Relaxed crystal structures

Y3IrI3 (P21/m), relaxed in r2SCAN:
{"group": "P2_1/m", "cell": {"a": 8.841, "b": 4.271, "c": 12.279, "beta": 93.75}, "sites": [["Y", "2e", 0.0984, 0.25, 0.3167], ["Y", "2e", 0.1396, 0.25, 0.8711], ["Y", "2e", 0.7477, 0.25, 0.9001], ["Ir", "2e", 0.0515, 0.25, 0.0942], ["I", "2e", 0.1422, 0.25, 0.6068], ["I", "2e", 0.5736, 0.25, 0.1333], ["I", "2e", 0.6484, 0.25, 0.6372]]}

Y3RuI3 (P21/m), relaxed in r2SCAN:
{"group": "P2_1/m", "cell": {"a": 8.823, "b": 4.227, "c": 12.284, "beta": 93.91}, "sites": [["Y", "2e", 0.102, 0.25, 0.3178], ["Y", "2e", 0.1286, 0.25, 0.874], ["Y", "2e", 0.7378, 0.25, 0.8945], ["Ru", "2e", 0.0563, 0.25, 0.0947], ["I", "2e", 0.1424, 0.25, 0.6081], ["I", "2e", 0.5764, 0.25, 0.1332], ["I", "2e", 0.6434, 0.25, 0.6339]]}

Y4Se3 (Pm-3m), relaxed in r2SCAN:
{"group": "Pm-3m", "cell": {"a": 5.692}, "sites": [["Y", "3c", 0, 0.5, 0.5], ["Y", "1a", 0, 0, 0], ["Se", "3d", 0.5, 0, 0]]}

CaY3Se3 (Pm-3m), relaxed in r2SCAN:
{"group": "Pm-3m", "cell": {"a": 5.722}, "sites": [["Y", "3c", 0, 0.5, 0.5], ["Ca", "1a", 0, 0, 0], ["Se", "3d", 0.5, 0, 0]]}

Y3CI3 (P-31m), relaxed in r2SCAN:
{"group": "P-31m", "cell": {"a": 6.792, "c": 10.733}, "sites": [["Y", "6k", 0.3568, 0, 0.1248], ["C", "2c", "1/3", "2/3", 0], ["I", "6k", 0.6736, 0, 0.3223]]}

Y3GaI3 (P-31m), relaxed in r2SCAN:
{"group": "P-31m", "cell": {"a": 7.241, "c": 10.992}, "sites": [["Y", "6k", 0.3411, 0, 0.1445], ["Ga", "2c", "1/3", "2/3", 0], ["I", "6k", 0.6714, 0, 0.3273]]}

Y3BeI3 (P-31m), relaxed in r2SCAN:
{"group": "P-31m", "cell": {"a": 7.085, "c": 11.043}, "sites": [["Y", "6k", 0.3507, 0, 0.1415], ["Be", "2c", "1/3", "2/3", 0], ["I", "6k", 0.6751, 0, 0.3277]]}

Y3AlI3 (P-31m), relaxed in r2SCAN:
{"group": "P-31m", "cell": {"a": 7.21, "c": 11.146}, "sites": [["Y", "6k", 0.3334, 0, 0.151], ["Al", "2c", "1/3", "2/3", 0], ["I", "6k", 0.668, 0, 0.3309]]}

Y3CI3 (C2/m), relaxed in r2SCAN:
{"group": "C2/m", "cell": {"a": 20.688, "b": 3.911, "c": 10.762, "beta": 91.67}, "sites": [["Y", "4i", 0.1212, 0, 0.1167], ["Y", "4i", 0.4292, 0, 0.1337], ["Y", "4i", 0.7774, 0, 0.1232], ["C", "4i", 0.3305, 0, 0.0016], ["I", "4i", 0.8881, 0, 0.3358], ["I", "4i", 0.2238, 0, 0.3241], ["I", "4i", 0.5554, 0, 0.3027]]}

GdY3S3 (Pm-3m), relaxed in r2SCAN:
{"group": "Pm-3m", "cell": {"a": 5.501}, "sites": [["Y", "3c", 0, 0.5, 0.5], ["Gd", "1a", 0, 0, 0], ["S", "3d", 0.5, 0, 0]]}
